Relaxed crystal structures

In(NH3)2F3 (C2/m), relaxed in HSE06+D3:
{"group": "C2/m", "cell": {"a": 9.739, "b": 4.256, "c": 7.178, "beta": 129.92}, "sites": [["In", "2a", 0, 0, 0], ["N", "4i", 0.2911, 0, 0.2869], ["H", "4i", 0.327, 0, 0.4543], ["H", "8j", 0.151, 0.3062, 0.7227], ["F", "2b", 0, 0.5, 0], ["F", "4i", 0.0296, 0, 0.7379]]}

Hg(NH2)F (Pmma), relaxed in HSE06+D3:
{"group": "Pmma", "cell": {"a": 6.599, "b": 3.808, "c": 4.382}, "sites": [["Hg", "2a", 0, 0, 0], ["N", "2e", 0.25, 0, 0.277], ["H", "4k", 0.25, 0.215, 0.421], ["F", "2f", 0.25, 0.5, 0.7172]]}

BNH2 (Amm2), relaxed in HSE06+D3:
{"group": "Amm2", "cell": {"a": 2.505, "b": 6.244, "c": 4.642}, "sites": [["B", "2a", 0, 0, 0], ["N", "2b", 0.5, 0, 0.1441], ["H", "2b", 0.5, 0, 0.3621], ["H", "2a", 0, 0, 0.7427]]}

Sn(NH3)F2 (Cm), relaxed in HSE06+D3:
{"group": "Cm", "cell": {"a": 9.258, "b": 4.422, "c": 6.338, "beta": 135.49}, "sites": [["Sn", "2a", 0, 0, 0], ["N", "2a", 0.0283, 0, 0.3815], ["F", "2a", 0.3128, 0, 0.3201], ["F", "2a", 0.535, 0, 0.0913], ["H", "2a", 0.1811, 0, 0.5752], ["H", "4b", 0.9616, 0.1876, 0.3773]]}

Ge(NH3)F2 (Cm), relaxed in HSE06+D3:
{"group": "Cm", "cell": {"a": 9.071, "b": 4.288, "c": 6.159, "beta": 137}, "sites": [["Ge", "2a", 0, 0, 0], ["N", "2a", 0.33, 0, 0.3664], ["F", "2a", -0.0076, 0, 0.2895], ["F", "2a", 0.5393, 0, 0.0578], ["H", "2a", 0.3802, 0, 0.578], ["H", "4b", 0.3908, 0.1921, 0.3552]]}

GaH2(NH2) (Amm2), relaxed in HSE06+D3:
{"group": "Amm2", "cell": {"a": 3.193, "b": 7.89, "c": 4.708}, "sites": [["Ga", "2a", 0, 0, 0], ["N", "2b", 0.5, 0, 0.2453], ["H", "4d", 0, 0.1694, 0.8268], ["H", "4e", 0.5, 0.1033, 0.3738]]}

In(NH3)2HF2 (C2/m), relaxed in HSE06+D3:
{"group": "C2/m", "cell": {"a": 10.228, "b": 3.838, "c": 7.517, "beta": 131.94}, "sites": [["In", "2a", 0, 0, 0], ["N", "4i", 0.2924, 0, 0.283], ["H", "4i", 0.3339, 0, 0.4488], ["H", "8j", 0.3496, 0.2105, 0.2746], ["H", "2b", 0, 0.5, 0], ["F", "4i", 0.0133, 0, 0.7321]]}

Sn(NH2)2F2 (C2/m), relaxed in HSE06+D3:
{"group": "C2/m", "cell": {"a": 10.615, "b": 3.257, "c": 5.013, "beta": 105.8}, "sites": [["Sn", "2a", 0, 0, 0], ["F", "4i", 0.1203, 0, 0.7529], ["N", "4i", 0.1092, 0.5, 0.2295], ["H", "4i", 0.2045, 0.5, 0.222], ["H", "4i", 0.1097, 0.5, 0.4325]]}

In(NH3)(NH2)F2 (Cm), relaxed in HSE06+D3:
{"group": "Cm", "cell": {"a": 10.763, "b": 3.447, "c": 5.392, "beta": 111.2}, "sites": [["In", "2a", 0, 0, 0], ["N", "2a", 0.4568, 0, 0.1961], ["H", "2a", 0.3595, 0, 0.1808], ["H", "2a", 0.5094, 0, 0.3952], ["F", "2a", 0.552, 0, 0.7828], ["F", "2a", 0.2025, 0, 0.2263], ["N", "2a", 0.7999, 0, 0.6702], ["H", "2a", 0.7259, 0, 0.7472], ["H", "4b", 0.7805, 0.2273, 0.5408]]}

B3N3H2 (Pm), relaxed in HSE06+D3:
{"group": "Pm", "cell": {"a": 4.334, "b": 2.494, "c": 8.954, "beta": 132.37}, "sites": [["B", "1a", 0, 0, 0], ["N", "1b", -0.0056, 0.5, 0.0769], ["B", "1b", -0.0005, 0.5, 0.2407], ["N", "1a", -0.0004, 0, 0.3201], ["B", "1a", 0.0094, 0, 0.4851], ["N", "1b", 0.0133, 0.5, 0.5625], ["H", "1b", 0.0164, 0.5, 0.676], ["H", "1a", 0.0085, 0, 0.8693]]}

Sn(NH2)F (P21/m), relaxed in HSE06+D3:
{"group": "P2_1/m", "cell": {"a": 9.187, "b": 3.55, "c": 4.232, "beta": 122.48}, "sites": [["Sn", "2e", 0.6667, 0.25, 0.9278], ["N", "2e", 0.1639, 0.25, 0.843], ["F", "2e", 0.7725, 0.25, 0.5787], ["H", "2e", 0.0651, 0.25, 0.8851], ["H", "2e", 0.1127, 0.25, 0.5632]]}

NH4SnF3 (Cm), relaxed in HSE06+D3:
{"group": "Cm", "cell": {"a": 11.965, "b": 4.406, "c": 6.249, "beta": 139.4}, "sites": [["Sn", "2a", 0, 0, 0], ["F", "2a", 0.8694, 0, 0.5214], ["F", "2a", 0.7858, 0, 0.8805], ["F", "2a", 0.4317, 0, 0.8984], ["N", "2a", 0.4398, 0, 0.3804], ["H", "4b", 0.4005, 0.1906, 0.4055], ["H", "2a", 0.3904, 0, 0.157], ["H", "2a", 0.573, 0, 0.5652]]}
